Relaxed surfaces of TaMoN2 (P-6m2)

Miller indices refer to the conventional cell with roughly a = 2.9 Å, c = 11.4 Å. A slab's termination, or an adsorbate's site, needn't be the most stable one. Unless it was free, the lattice is the bulk crystal's, which may come from another functional.

A (0001) slab (4 Mo, 8 N and 4 Ta atoms), relaxed in r2SCAN:
16
Lattice="2.9115 0 0 0 5.0428 0 0 0 26.288" pbc="T T F"
N 0 0.034 7.734
Mo 1.456 4.232 8.842
Mo 0 1.621 8.851
N 1.456 2.516 10.245
N 0 0.001 10.305
Ta 0 1.688 11.689
Ta 1.456 4.199 11.701
N 0 0 13.141
N 1.456 2.521 13.147
Ta 0 1.677 14.587
Ta 1.456 4.209 14.599
N 1.456 2.522 15.983
N 0 5.037 16.043
Mo 0 1.71 17.446
Mo 1.456 4.142 17.437
N 1.456 2.556 18.554

A (0001) slab (2 Mo, 4 N and 2 Ta atoms), relaxed in r2SCAN with the first 4 atoms held:
8
Lattice="2.9115 0 0 -1.4557 2.5214 0 0 0 24.9034" pbc="T T F"
N 0 0 10.28
Ta 0 1.681 11.693
N 0 0 13.144
Ta 0 1.681 14.595
N 0 0 7.698
Mo 0 1.681 8.791
N 0 0 16.037
Mo 0 1.681 17.4

A (10-10) slab (10 Mo, 20 N and 10 Ta atoms), relaxed in r2SCAN with the first 16 atoms held:
40
Lattice="2.9115 0 0 0 11.388 0 0 0 25.8261" pbc="T T F"
Ta 0 1.451 10.812
Mo 0 4.309 10.812
Mo 0 7.079 10.812
Ta 0 9.937 10.812
N 0 0 12.493
N 0 2.864 12.493
N 0 5.694 12.493
N 0 8.524 12.493
Ta 1.456 1.451 13.333
Mo 1.456 4.309 13.333
Mo 1.456 7.079 13.333
Ta 1.456 9.937 13.333
N 1.456 0 15.014
N 1.456 2.864 15.014
N 1.456 5.694 15.014
N 1.456 8.524 15.014
N 0 0 7.625
N 0 2.936 7.642
N 0 8.452 7.642
N 0 5.694 7.651
Ta 1.456 1.449 8.237
Ta 1.456 9.939 8.237
Mo 1.456 4.296 8.325
Mo 1.456 7.092 8.325
N 1.456 0 9.979
N 1.456 2.877 9.993
N 1.456 5.694 10.019
N 1.456 8.511 9.993
Ta 0 1.438 15.871
Mo 0 4.29 15.872
Mo 0 7.098 15.872
Ta 0 9.95 15.871
N 0 0 17.532
N 0 2.823 17.545
N 0 8.564 17.545
N 0 5.694 17.667
Mo 1.456 4.272 18.157
Mo 1.456 7.116 18.157
Ta 1.456 1.45 18.39
Ta 1.456 9.938 18.39

A (10-11) slab (10 Mo, 20 N and 10 Ta atoms), relaxed in r2SCAN with the first 14 atoms held:
40
Lattice="2.9115 0 0 1.4557 11.6638 0 0 0 27.1123" pbc="T T F"
Ta 2.911 8.975 11.65
N 2.911 1.707 11.762
Ta 1.456 0.145 12.277
N 2.911 4.469 12.374
Mo 1.456 2.936 12.895
N 2.911 7.232 12.985
Mo 1.456 5.639 13.493
N 2.911 10.029 13.604
Ta 1.456 8.43 14.111
N 1.456 1.162 14.224
Ta 1.456 11.264 14.739
N 1.456 3.924 14.835
Mo 2.911 2.391 15.357
N 1.456 6.687 15.447
N 2.911 5.493 7.68
Mo 1.456 4.074 8.196
N 2.911 8.22 8.24
Mo 1.456 6.735 8.611
N 2.911 11.084 8.832
Ta 1.456 9.525 9.137
N 1.456 2.322 9.38
Ta 2.911 0.672 9.73
N 1.456 5.036 10.011
Mo 2.911 3.437 10.476
N 1.456 7.789 10.542
Mo 2.911 6.22 11.048
N 1.456 10.583 11.141
Mo 2.911 5.123 15.991
N 1.456 9.468 16.043
Ta 2.911 7.902 16.594
N 2.911 0.629 16.654
Ta 2.911 10.706 17.177
N 2.911 3.296 17.421
Mo 1.456 1.827 17.739
N 2.911 6.194 17.976
Mo 1.456 4.621 18.2
N 2.911 8.98 18.534
N 1.456 0.071 19.038
Ta 1.456 7.389 19.052
Ta 1.456 10.328 19.545

A (20-21) slab (18 Mo, 36 N and 18 Ta atoms), relaxed in r2SCAN with the first 28 atoms held:
72
Lattice="2.9115 0 0 1.4557 22.9151 0 0 0 26.5491" pbc="T T F"
N 1.456 19.513 11.209
Ta 2.911 12.391 11.266
N 1.456 22.36 11.524
Mo 2.911 15.232 11.581
N 2.911 2.292 11.839
Mo 2.911 17.984 11.885
N 2.911 5.105 12.151
Ta 2.911 20.826 12.2
Ta 1.456 0.795 12.519
N 2.911 7.917 12.462
Mo 1.456 3.636 12.834
N 2.911 10.764 12.777
Mo 1.456 6.388 13.139
N 2.911 13.611 13.093
N 2.911 16.423 13.404
Ta 1.456 9.229 13.453
N 2.911 19.236 13.715
Ta 1.456 12.114 13.772
N 2.911 22.083 14.03
Mo 1.456 14.955 14.087
N 1.456 2.015 14.346
Mo 1.456 17.707 14.392
N 1.456 4.827 14.657
Ta 1.456 20.548 14.706
Ta 2.911 0.517 15.025
N 1.456 7.639 14.968
Mo 2.911 3.358 15.34
N 1.456 10.487 15.283
N 2.911 8.383 7.686
N 2.911 11.325 7.935
Mo 1.456 7.035 8.307
N 2.911 14.228 8.277
Ta 1.456 9.828 8.381
N 2.911 16.965 8.586
Ta 1.456 12.698 8.708
N 2.911 19.699 8.877
Mo 1.456 15.505 9.112
N 2.911 22.609 9.184
Mo 1.456 18.274 9.41
N 1.456 2.607 9.501
Ta 1.456 21.103 9.634
N 1.456 5.448 9.701
Ta 2.911 1.061 9.951
N 1.456 8.224 10.004
Mo 2.911 3.874 10.318
N 1.456 11.062 10.273
N 1.456 13.911 10.612
Mo 2.911 6.687 10.659
Ta 2.911 9.535 10.945
N 1.456 16.694 10.946
N 1.456 13.332 15.581
Mo 2.911 6.139 15.668
N 1.456 16.107 15.88
Ta 2.911 8.975 15.983
N 1.456 18.917 16.242
Ta 2.911 11.834 16.286
Mo 2.911 14.66 16.538
N 1.456 21.796 16.52
N 2.911 1.702 16.845
Mo 2.911 17.451 16.804
Ta 2.911 20.253 17.206
N 2.911 4.543 17.307
Ta 1.456 0.234 17.528
N 2.911 7.418 17.492
Mo 1.456 3.075 17.619
N 2.911 10.239 17.795
Mo 1.456 5.907 17.942
N 2.911 13.089 18.089
N 2.911 15.844 18.236
Ta 1.456 8.696 18.485
Ta 1.456 11.618 18.773
Mo 1.456 14.512 18.83
